Relaxed structures from a DFT study of the etch step *MoI + *I → MoI2(g) (the Mo is an adatom, and takes I from the terrace) on Mo(110) with 3.6 I per nm² on its terrace

They can include metastable forms and reference structures, such as a clean host or a free molecule. Learned potentials proposed many of the starting structures, and made any amorphous part.

A slab (I5Mo65), relaxed in r2SCAN+rVV10 with the first 32 atoms held:
70
Lattice="10.8912 0 0 -3.6304 10.2683 0 0 0 22.5" pbc="T T F"
Mo 0.908 1.284 6
Mo 3.63 1.284 6
Mo 6.353 1.284 6
Mo 9.076 1.284 6
Mo 0 3.851 6
Mo 2.723 3.851 6
Mo 5.446 3.851 6
Mo 8.168 3.851 6
Mo -0.908 6.418 6
Mo 1.815 6.418 6
Mo 4.538 6.418 6
Mo 7.261 6.418 6
Mo -1.815 8.985 6
Mo 0.908 8.985 6
Mo 3.63 8.985 6
Mo 6.353 8.985 6
Mo 0 0 8.223
Mo 2.723 0 8.223
Mo 5.446 0 8.223
Mo 8.168 0 8.223
Mo -0.908 2.567 8.223
Mo 1.815 2.567 8.223
Mo 4.538 2.567 8.223
Mo 7.261 2.567 8.223
Mo -1.815 5.134 8.223
Mo 0.908 5.134 8.223
Mo 3.63 5.134 8.223
Mo 6.353 5.134 8.223
Mo -2.723 7.701 8.223
Mo 0 7.701 8.223
Mo 2.723 7.701 8.223
Mo 5.446 7.701 8.223
Mo 0.892 1.246 10.424
Mo 5.443 3.842 10.433
Mo 2.718 3.857 10.426
Mo 8.166 3.873 10.434
Mo -0.922 6.414 10.425
Mo 4.553 6.441 10.435
Mo -1.807 8.995 10.436
Mo 3.643 1.271 10.469
Mo 6.349 1.291 10.458
Mo 9.07 1.281 10.456
Mo 0.001 3.839 10.459
Mo 1.834 6.432 10.452
Mo 7.266 6.419 10.461
Mo 0.901 8.981 10.455
Mo 3.617 9.002 10.49
Mo 6.333 8.978 10.453
Mo 10.857 0.048 12.596
Mo 1.85 2.524 12.611
Mo -0.926 2.617 12.571
Mo 7.208 2.619 12.573
Mo -1.811 5.145 12.631
Mo 3.635 5.123 12.62
Mo 6.391 5.114 12.616
Mo -2.69 7.683 12.579
Mo -0.055 7.721 12.575
Mo 2.775 7.657 12.648
Mo 5.363 7.739 12.631
Mo -0.876 10.253 12.632
Mo 4.623 10.254 12.648
Mo 5.409 0.04 12.699
Mo 4.507 2.624 12.669
Mo 0.873 5.141 12.654
Mo 2.4 4.054 14.395
I 7.016 1.171 14.928
I 6.791 6.785 14.905
I 1.232 8.389 14.941
I 1.39 0.694 15
I -0.582 4.288 15.096

A slab (I5Mo65), relaxed in r2SCAN+rVV10 with the first 32 atoms held:
70
Lattice="10.8912 0 0 -3.6304 10.2683 0 0 0 22.5" pbc="T T F"
Mo 0.908 1.284 6
Mo 3.63 1.284 6
Mo 6.353 1.284 6
Mo 9.076 1.284 6
Mo 0 3.851 6
Mo 2.723 3.851 6
Mo 5.446 3.851 6
Mo 8.168 3.851 6
Mo -0.908 6.418 6
Mo 1.815 6.418 6
Mo 4.538 6.418 6
Mo 7.261 6.418 6
Mo -1.815 8.985 6
Mo 0.908 8.985 6
Mo 3.63 8.985 6
Mo 6.353 8.985 6
Mo 0 0 8.223
Mo 2.723 0 8.223
Mo 5.446 0 8.223
Mo 8.168 0 8.223
Mo -0.908 2.567 8.223
Mo 1.815 2.567 8.223
Mo 4.538 2.567 8.223
Mo 7.261 2.567 8.223
Mo -1.815 5.134 8.223
Mo 0.908 5.134 8.223
Mo 3.63 5.134 8.223
Mo 6.353 5.134 8.223
Mo -2.723 7.701 8.223
Mo 0 7.701 8.223
Mo 2.723 7.701 8.223
Mo 5.446 7.701 8.223
Mo 9.092 1.306 10.442
Mo 5.46 3.864 10.434
Mo 1.785 6.39 10.416
Mo 7.258 6.395 10.43
Mo 3.636 8.978 10.42
Mo 0.93 1.276 10.48
Mo 3.641 1.283 10.459
Mo 6.364 1.291 10.452
Mo 0.012 3.846 10.453
Mo 2.722 3.837 10.453
Mo 8.16 3.843 10.452
Mo -0.917 6.414 10.459
Mo 4.522 6.412 10.453
Mo -1.815 8.97 10.457
Mo 0.896 9.006 10.458
Mo 6.351 9.002 10.453
Mo 10.883 -0.001 12.604
Mo -0.861 2.512 12.595
Mo 4.594 2.538 12.565
Mo 1.771 2.607 12.644
Mo 7.195 2.623 12.628
Mo 0.996 5.091 12.602
Mo 6.413 5.116 12.629
Mo -1.834 5.186 12.601
Mo 3.625 5.171 12.604
Mo -0.001 7.691 12.637
Mo 2.67 7.717 12.584
Mo 5.466 7.67 12.647
Mo 8.165 7.701 12.591
Mo -0.872 10.223 12.706
Mo 1.851 10.221 12.663
Mo 4.512 10.253 12.655
Mo 3.892 8.656 14.407
I 3.335 1.81 14.921
I 8.55 1.772 14.944
I -0.305 5.925 14.927
I -2.619 9.157 14.99
I 5.087 5.966 15.062

A slab (I5Mo65), relaxed in r2SCAN+rVV10 with the first 32 atoms held:
70
Lattice="10.8912 0 0 -3.6304 10.2683 0 0 0 22.5" pbc="T T F"
Mo 0.908 1.284 6
Mo 3.63 1.284 6
Mo 6.353 1.284 6
Mo 9.076 1.284 6
Mo 0 3.851 6
Mo 2.723 3.851 6
Mo 5.446 3.851 6
Mo 8.168 3.851 6
Mo -0.908 6.418 6
Mo 1.815 6.418 6
Mo 4.538 6.418 6
Mo 7.261 6.418 6
Mo -1.815 8.985 6
Mo 0.908 8.985 6
Mo 3.63 8.985 6
Mo 6.353 8.985 6
Mo 0 0 8.223
Mo 2.723 0 8.223
Mo 5.446 0 8.223
Mo 8.168 0 8.223
Mo -0.908 2.567 8.223
Mo 1.815 2.567 8.223
Mo 4.538 2.567 8.223
Mo 7.261 2.567 8.223
Mo -1.815 5.134 8.223
Mo 0.908 5.134 8.223
Mo 3.63 5.134 8.223
Mo 6.353 5.134 8.223
Mo -2.723 7.701 8.223
Mo 0 7.701 8.223
Mo 2.723 7.701 8.223
Mo 5.446 7.701 8.223
Mo 9.088 1.302 10.441
Mo 2.72 3.837 10.448
Mo 8.157 3.846 10.45
Mo 5.444 3.87 10.439
Mo 1.791 6.387 10.416
Mo 7.258 6.398 10.429
Mo 3.637 8.977 10.419
Mo 0.925 1.279 10.469
Mo 3.647 1.28 10.458
Mo 6.359 1.292 10.463
Mo 0.007 3.851 10.45
Mo -0.915 6.416 10.458
Mo 4.524 6.412 10.454
Mo -1.821 8.976 10.454
Mo 0.897 9.006 10.458
Mo 6.353 9.002 10.454
Mo 0.009 0.018 12.604
Mo -0.871 2.527 12.589
Mo 1.78 2.598 12.593
Mo 4.536 2.566 12.594
Mo 7.208 2.632 12.606
Mo 0.982 5.093 12.606
Mo 3.63 5.145 12.638
Mo 6.409 5.121 12.629
Mo 9.053 5.192 12.597
Mo -2.72 7.715 12.603
Mo -0.002 7.676 12.615
Mo 2.672 7.704 12.578
Mo 5.47 7.671 12.65
Mo -0.888 10.245 12.702
Mo 1.864 10.219 12.68
Mo 4.514 10.252 12.659
Mo 3.887 8.629 14.404
I 8.559 1.783 14.932
I -0.338 5.94 14.93
I 4.275 1.096 14.955
I -2.605 9.25 14.995
I 5.098 5.96 15.071

A slab (I3Mo64), relaxed in r2SCAN+rVV10 with the first 32 atoms held:
67
Lattice="10.8912 0 0 -3.6304 10.2683 0 0 0 22.5" pbc="T T F"
Mo 0.908 1.284 6
Mo 3.63 1.284 6
Mo 6.353 1.284 6
Mo 9.076 1.284 6
Mo 0 3.851 6
Mo 2.723 3.851 6
Mo 5.446 3.851 6
Mo 8.168 3.851 6
Mo -0.908 6.418 6
Mo 1.815 6.418 6
Mo 4.538 6.418 6
Mo 7.261 6.418 6
Mo -1.815 8.985 6
Mo 0.908 8.985 6
Mo 3.63 8.985 6
Mo 6.353 8.985 6
Mo 0 0 8.223
Mo 2.723 0 8.223
Mo 5.446 0 8.223
Mo 8.168 0 8.223
Mo -0.908 2.567 8.223
Mo 1.815 2.567 8.223
Mo 4.538 2.567 8.223
Mo 7.261 2.567 8.223
Mo -1.815 5.134 8.223
Mo 0.908 5.134 8.223
Mo 3.63 5.134 8.223
Mo 6.353 5.134 8.223
Mo -2.723 7.701 8.223
Mo 0 7.701 8.223
Mo 2.723 7.701 8.223
Mo 5.446 7.701 8.223
Mo 3.635 1.284 10.448
Mo 8.16 3.834 10.445
Mo 0.017 3.863 10.444
Mo 5.458 3.869 10.43
Mo 4.537 6.417 10.445
Mo -1.833 8.971 10.434
Mo 0.907 9.009 10.444
Mo 3.618 8.965 10.434
Mo 0.91 1.284 10.456
Mo 6.355 1.283 10.478
Mo 9.074 1.282 10.454
Mo 2.722 3.848 10.46
Mo -0.904 6.416 10.459
Mo 1.81 6.419 10.46
Mo 7.262 6.415 10.453
Mo 6.351 8.989 10.462
Mo 2.695 0.006 12.598
Mo -0.877 2.536 12.588
Mo 1.755 2.599 12.613
Mo 4.539 2.587 12.604
Mo 7.213 2.617 12.614
Mo 0.963 5.1 12.644
Mo 3.63 5.137 12.585
Mo 6.358 5.148 12.586
Mo 9.048 5.165 12.575
Mo -0.009 7.703 12.578
Mo 2.732 7.686 12.577
Mo 5.447 7.7 12.586
Mo 8.119 7.732 12.606
Mo -3.573 10.236 12.608
Mo 1.862 10.225 12.612
Mo 4.53 10.25 12.615
I 4.067 0.972 14.887
I 8.611 1.61 14.894
I -0.47 6.109 14.902

A slab (I3Mo64), relaxed in r2SCAN+rVV10 with the first 32 atoms held:
67
Lattice="10.8912 0 0 -3.6304 10.2683 0 0 0 22.5" pbc="T T F"
Mo 0.908 1.284 6
Mo 3.63 1.284 6
Mo 6.353 1.284 6
Mo 9.076 1.284 6
Mo 0 3.851 6
Mo 2.723 3.851 6
Mo 5.446 3.851 6
Mo 8.168 3.851 6
Mo -0.908 6.418 6
Mo 1.815 6.418 6
Mo 4.538 6.418 6
Mo 7.261 6.418 6
Mo -1.815 8.985 6
Mo 0.908 8.985 6
Mo 3.63 8.985 6
Mo 6.353 8.985 6
Mo 0 0 8.223
Mo 2.723 0 8.223
Mo 5.446 0 8.223
Mo 8.168 0 8.223
Mo -0.908 2.567 8.223
Mo 1.815 2.567 8.223
Mo 4.538 2.567 8.223
Mo 7.261 2.567 8.223
Mo -1.815 5.134 8.223
Mo 0.908 5.134 8.223
Mo 3.63 5.134 8.223
Mo 6.353 5.134 8.223
Mo -2.723 7.701 8.223
Mo 0 7.701 8.223
Mo 2.723 7.701 8.223
Mo 5.446 7.701 8.223
Mo 0.909 1.285 10.445
Mo 3.618 1.266 10.43
Mo 9.09 1.302 10.434
Mo 5.447 3.846 10.449
Mo 8.146 3.843 10.444
Mo 1.809 6.397 10.444
Mo 7.268 6.439 10.434
Mo 0.92 8.999 10.444
Mo 6.354 1.283 10.477
Mo -0.003 3.855 10.459
Mo 2.725 3.852 10.46
Mo -0.905 6.415 10.459
Mo 4.538 6.415 10.455
Mo -1.812 8.985 10.453
Mo 3.631 8.987 10.453
Mo 6.349 8.985 10.461
Mo 5.382 0.028 12.614
Mo 8.183 0.014 12.614
Mo 7.318 2.536 12.611
Mo -0.89 2.563 12.576
Mo 1.812 2.567 12.584
Mo 4.52 2.561 12.605
Mo -1.818 5.14 12.576
Mo 0.957 5.095 12.646
Mo 3.58 5.18 12.612
Mo 6.337 5.159 12.599
Mo -0.037 7.717 12.574
Mo 2.762 7.683 12.588
Mo 5.497 7.656 12.609
Mo 8.122 7.738 12.607
Mo -3.629 10.267 12.586
Mo -0.92 10.258 12.586
I 5.892 3.538 14.888
I -0.477 6.114 14.901
I 3.167 9.313 14.894

A slab (I3Mo64), relaxed in r2SCAN+rVV10 with the first 32 atoms held:
67
Lattice="10.8912 0 0 -3.6304 10.2683 0 0 0 22.5" pbc="T T F"
Mo 0.908 1.284 6
Mo 3.63 1.284 6
Mo 6.353 1.284 6
Mo 9.076 1.284 6
Mo 0 3.851 6
Mo 2.723 3.851 6
Mo 5.446 3.851 6
Mo 8.168 3.851 6
Mo -0.908 6.418 6
Mo 1.815 6.418 6
Mo 4.538 6.418 6
Mo 7.261 6.418 6
Mo -1.815 8.985 6
Mo 0.908 8.985 6
Mo 3.63 8.985 6
Mo 6.353 8.985 6
Mo 0 0 8.223
Mo 2.723 0 8.223
Mo 5.446 0 8.223
Mo 8.168 0 8.223
Mo -0.908 2.567 8.223
Mo 1.815 2.567 8.223
Mo 4.538 2.567 8.223
Mo 7.261 2.567 8.223
Mo -1.815 5.134 8.223
Mo 0.908 5.134 8.223
Mo 3.63 5.134 8.223
Mo 6.353 5.134 8.223
Mo -2.723 7.701 8.223
Mo 0 7.701 8.223
Mo 2.723 7.701 8.223
Mo 5.446 7.701 8.223
Mo 6.329 1.273 10.437
Mo -0.017 3.839 10.439
Mo 5.46 3.863 10.434
Mo -0.891 6.433 10.435
Mo -1.82 8.963 10.434
Mo 3.636 9.008 10.436
Mo 0.908 1.283 10.466
Mo 3.627 1.287 10.451
Mo 9.072 1.29 10.46
Mo 2.724 3.849 10.465
Mo 8.172 3.849 10.454
Mo 1.818 6.413 10.452
Mo 4.535 6.419 10.466
Mo 7.264 6.413 10.456
Mo 0.908 8.985 10.469
Mo 6.354 8.985 10.456
Mo 10.859 0.003 12.585
Mo -0.864 2.52 12.643
Mo 1.751 2.597 12.621
Mo 4.558 2.569 12.603
Mo 7.229 2.57 12.589
Mo 0.907 5.14 12.589
Mo 3.692 5.107 12.624
Mo -1.817 5.155 12.587
Mo 6.312 5.177 12.606
Mo -0.048 7.739 12.598
Mo 2.703 7.734 12.609
Mo 5.476 7.697 12.585
Mo 8.165 7.695 12.587
Mo -0.893 10.239 12.604
Mo 1.859 10.23 12.598
Mo 4.546 10.263 12.579
I 3.183 1.601 14.891
I 8.572 3.563 14.89
I 2.265 6.098 14.897

A slab (I5Mo65), relaxed in r2SCAN+rVV10 with the first 32 atoms held:
70
Lattice="10.8912 0 0 -3.6304 10.2683 0 0 0 22.5" pbc="T T F"
Mo 0.908 1.284 6
Mo 3.63 1.284 6
Mo 6.353 1.284 6
Mo 9.076 1.284 6
Mo 0 3.851 6
Mo 2.723 3.851 6
Mo 5.446 3.851 6
Mo 8.168 3.851 6
Mo -0.908 6.418 6
Mo 1.815 6.418 6
Mo 4.538 6.418 6
Mo 7.261 6.418 6
Mo -1.815 8.985 6
Mo 0.908 8.985 6
Mo 3.63 8.985 6
Mo 6.353 8.985 6
Mo 0 0 8.223
Mo 2.723 0 8.223
Mo 5.446 0 8.223
Mo 8.168 0 8.223
Mo -0.908 2.567 8.223
Mo 1.815 2.567 8.223
Mo 4.538 2.567 8.223
Mo 7.261 2.567 8.223
Mo -1.815 5.134 8.223
Mo 0.908 5.134 8.223
Mo 3.63 5.134 8.223
Mo 6.353 5.134 8.223
Mo -2.723 7.701 8.223
Mo 0 7.701 8.223
Mo 2.723 7.701 8.223
Mo 5.446 7.701 8.223
Mo 3.631 1.273 10.449
Mo 8.144 3.838 10.437
Mo 0.007 3.862 10.447
Mo 2.713 3.852 10.431
Mo -0.906 6.421 10.445
Mo 7.269 6.43 10.443
Mo 0.921 9.004 10.432
Mo 3.645 8.972 10.445
Mo 6.363 8.995 10.401
Mo 0.907 1.292 10.464
Mo 6.354 1.281 10.465
Mo 9.074 1.28 10.476
Mo 5.435 3.849 10.461
Mo 1.808 6.392 10.463
Mo 4.518 6.414 10.451
Mo -1.817 8.988 10.454
Mo 5.421 0.005 12.627
Mo 8.224 0.02 12.614
Mo 1.755 2.589 12.602
Mo 4.572 2.564 12.595
Mo 7.236 2.588 12.627
Mo 9.954 2.581 12.594
Mo 0.918 5.088 12.647
Mo 6.365 5.148 12.635
Mo 9.026 5.141 12.568
Mo -0.043 7.711 12.569
Mo 5.487 7.731 12.617
Mo 8.152 7.725 12.625
Mo -3.578 10.233 12.606
Mo -0.836 10.227 12.614
Mo 3.577 5.165 12.682
Mo 2.706 7.718 12.652
Mo 4.287 6.802 14.483
I 1.548 0.889 14.924
I -0.657 6.172 14.89
I 8.553 1.748 14.962
I 5.027 4.128 15.038
I 2.454 8.85 15.266

A slab (I5Mo65), relaxed in r2SCAN+rVV10 with the first 32 atoms held:
70
Lattice="10.8912 0 0 -3.6304 10.2683 0 0 0 22.5" pbc="T T F"
Mo 0.908 1.284 6
Mo 3.63 1.284 6
Mo 6.353 1.284 6
Mo 9.076 1.284 6
Mo 0 3.851 6
Mo 2.723 3.851 6
Mo 5.446 3.851 6
Mo 8.168 3.851 6
Mo -0.908 6.418 6
Mo 1.815 6.418 6
Mo 4.538 6.418 6
Mo 7.261 6.418 6
Mo -1.815 8.985 6
Mo 0.908 8.985 6
Mo 3.63 8.985 6
Mo 6.353 8.985 6
Mo 0 0 8.223
Mo 2.723 0 8.223
Mo 5.446 0 8.223
Mo 8.168 0 8.223
Mo -0.908 2.567 8.223
Mo 1.815 2.567 8.223
Mo 4.538 2.567 8.223
Mo 7.261 2.567 8.223
Mo -1.815 5.134 8.223
Mo 0.908 5.134 8.223
Mo 3.63 5.134 8.223
Mo 6.353 5.134 8.223
Mo -2.723 7.701 8.223
Mo 0 7.701 8.223
Mo 2.723 7.701 8.223
Mo 5.446 7.701 8.223
Mo 9.074 1.292 10.447
Mo 2.715 3.842 10.397
Mo 8.153 3.839 10.435
Mo 5.433 3.862 10.444
Mo -0.905 6.409 10.448
Mo 1.806 6.406 10.447
Mo 4.559 6.422 10.449
Mo -1.823 8.974 10.443
Mo 0.919 9 10.442
Mo 6.356 8.989 10.425
Mo 0.911 1.276 10.466
Mo 3.633 1.284 10.477
Mo 6.353 1.287 10.464
Mo 0 3.848 10.457
Mo 7.265 6.441 10.454
Mo 3.639 8.986 10.462
Mo 8.129 0.004 12.598
Mo 4.476 2.547 12.611
Mo 1.766 2.606 12.607
Mo 7.291 2.565 12.626
Mo 9.913 2.593 12.607
Mo -1.783 5.148 12.586
Mo 0.931 5.099 12.636
Mo 3.6 5.101 12.615
Mo -2.738 7.747 12.594
Mo 0.016 7.704 12.59
Mo 2.726 7.695 12.618
Mo -0.875 10.229 12.615
Mo 1.841 10.247 12.627
Mo -3.583 10.257 12.598
Mo 6.381 5.138 12.656
Mo 5.501 7.676 12.685
Mo 4.79 6.035 14.483
I 0.275 1.67 14.922
I -0.457 6.15 14.924
I 4.165 0.838 14.961
I 4.042 8.705 15.045
I 6.701 4.032 15.255

A slab (I5Mo65), relaxed in r2SCAN+rVV10 with the first 32 atoms held:
70
Lattice="10.8912 0 0 -3.6304 10.2683 0 0 0 22.5" pbc="T T F"
Mo 0.908 1.284 6
Mo 3.63 1.284 6
Mo 6.353 1.284 6
Mo 9.076 1.284 6
Mo 0 3.851 6
Mo 2.723 3.851 6
Mo 5.446 3.851 6
Mo 8.168 3.851 6
Mo -0.908 6.418 6
Mo 1.815 6.418 6
Mo 4.538 6.418 6
Mo 7.261 6.418 6
Mo -1.815 8.985 6
Mo 0.908 8.985 6
Mo 3.63 8.985 6
Mo 6.353 8.985 6
Mo 0 0 8.223
Mo 2.723 0 8.223
Mo 5.446 0 8.223
Mo 8.168 0 8.223
Mo -0.908 2.567 8.223
Mo 1.815 2.567 8.223
Mo 4.538 2.567 8.223
Mo 7.261 2.567 8.223
Mo -1.815 5.134 8.223
Mo 0.908 5.134 8.223
Mo 3.63 5.134 8.223
Mo 6.353 5.134 8.223
Mo -2.723 7.701 8.223
Mo 0 7.701 8.223
Mo 2.723 7.701 8.223
Mo 5.446 7.701 8.223
Mo 3.638 1.285 10.448
Mo 0.006 3.845 10.424
Mo 5.468 3.864 10.426
Mo 1.813 6.402 10.445
Mo 7.258 6.401 10.442
Mo 3.635 9 10.392
Mo 0.928 1.269 10.487
Mo 6.358 1.283 10.456
Mo 9.087 1.288 10.457
Mo 2.708 3.836 10.452
Mo 8.161 3.843 10.454
Mo -0.91 6.406 10.459
Mo 4.533 6.438 10.452
Mo -1.816 8.971 10.463
Mo 0.897 9.001 10.474
Mo 6.353 8.993 10.457
Mo -0.858 2.543 12.575
Mo 1.779 2.579 12.634
Mo 4.592 2.553 12.563
Mo 7.211 2.609 12.627
Mo 3.65 5.122 12.638
Mo 6.403 5.113 12.621
Mo -1.817 5.184 12.613
Mo -2.719 7.699 12.569
Mo 5.409 7.698 12.603
Mo 2.702 7.765 12.603
Mo 4.528 10.237 12.585
Mo 1.825 10.257 12.617
Mo 7.221 10.264 12.632
Mo 0.961 5.082 12.66
Mo 0.06 7.665 12.658
Mo -0.898 10.21 12.712
Mo 2.316 6.271 14.479
I 8.603 1.603 14.886
I 3.4 1.767 14.919
I -2.574 9.156 14.972
I -0.406 5.88 15.095
I 5.125 6.09 15.065
